Relaxed crystal structures

Ba15ZnZr10O35 (I-4), no spin, relaxed in r2SCAN:
{"group": "I-4", "cell": {"a": 9.459, "c": 21.948}, "sites": [["Zn", "2a", 0, 0, 0], ["Ba", "8g", 0.1183, 0.2321, 0.9334], ["Ba", "8g", 0.3043, 0.6028, 0.9349], ["Ba", "4f", 0, 0.5, 0.0654], ["Ba", "8g", 0.1018, 0.2002, 0.7502], ["Ba", "2c", 0, 0.5, 0.25], ["Zr", "8g", 0.1978, 0.9009, 0.8499], ["Zr", "8g", 0.4043, 0.3004, 0.8438], ["Zr", "4f", 0, 0.5, 0.8451], ["O", "8g", 0.1927, 0.901, 0.7522], ["O", "2d", 0, 0.5, 0.75], ["O", "8g", 0.2326, 0.8834, 0.9425], ["O", "8g", 0.4019, 0.3029, 0.9403], ["O", "4f", 0, 0.5, 0.9413], ["O", "4e", 0, 0, 0.8559], ["O", "8g", 0.4002, 0.7989, 0.8408], ["O", "8g", 0.2022, 0.4049, 0.8434], ["O", "8g", 0.2985, 0.1024, 0.8454], ["O", "8g", 0.0965, 0.7012, 0.8466], ["O", "4e", 0, 0, 0.3449]]}

LiBa15Zr10O35 (I-4), no spin, relaxed in r2SCAN:
{"group": "I-4", "cell": {"a": 9.446, "c": 21.697}, "sites": [["Li", "2a", 0, 0, 0], ["Ba", "8g", 0.1083, 0.2153, 0.9322], ["Ba", "8g", 0.3012, 0.5948, 0.935], ["Ba", "4f", 0, 0.5, 0.0654], ["Ba", "8g", 0.102, 0.2002, 0.7496], ["Ba", "2c", 0, 0.5, 0.25], ["Zr", "8g", 0.1955, 0.9024, 0.849], ["Zr", "8g", 0.4029, 0.2996, 0.8464], ["Zr", "4f", 0, 0.5, 0.8461], ["O", "8g", 0.2126, 0.9032, 0.7505], ["O", "2d", 0, 0.5, 0.75], ["O", "8g", 0.1645, 0.9179, 0.9459], ["O", "8g", 0.3958, 0.31, 0.9435], ["O", "4f", 0, 0.5, 0.9432], ["O", "4e", 0, 0, 0.8372], ["O", "8g", 0.3963, 0.8004, 0.8534], ["O", "8g", 0.2019, 0.4018, 0.8441], ["O", "8g", 0.3017, 0.0998, 0.8496], ["O", "8g", 0.0985, 0.7013, 0.8463], ["O", "4e", 0, 0, 0.3429]]}

Ba3Zr2O7 (I4/mmm), relaxed in SCAN:
{"group": "I4/mmm", "cell": {"a": 4.2, "c": 21.818}, "sites": [["Ba", "2a", 0, 0, 0], ["Ba", "4e", 0, 0, 0.1862], ["Zr", "4e", 0, 0, 0.4024], ["O", "2b", 0, 0, 0.5], ["O", "4e", 0, 0, 0.3067], ["O", "8g", 0, 0.5, 0.0967]]}
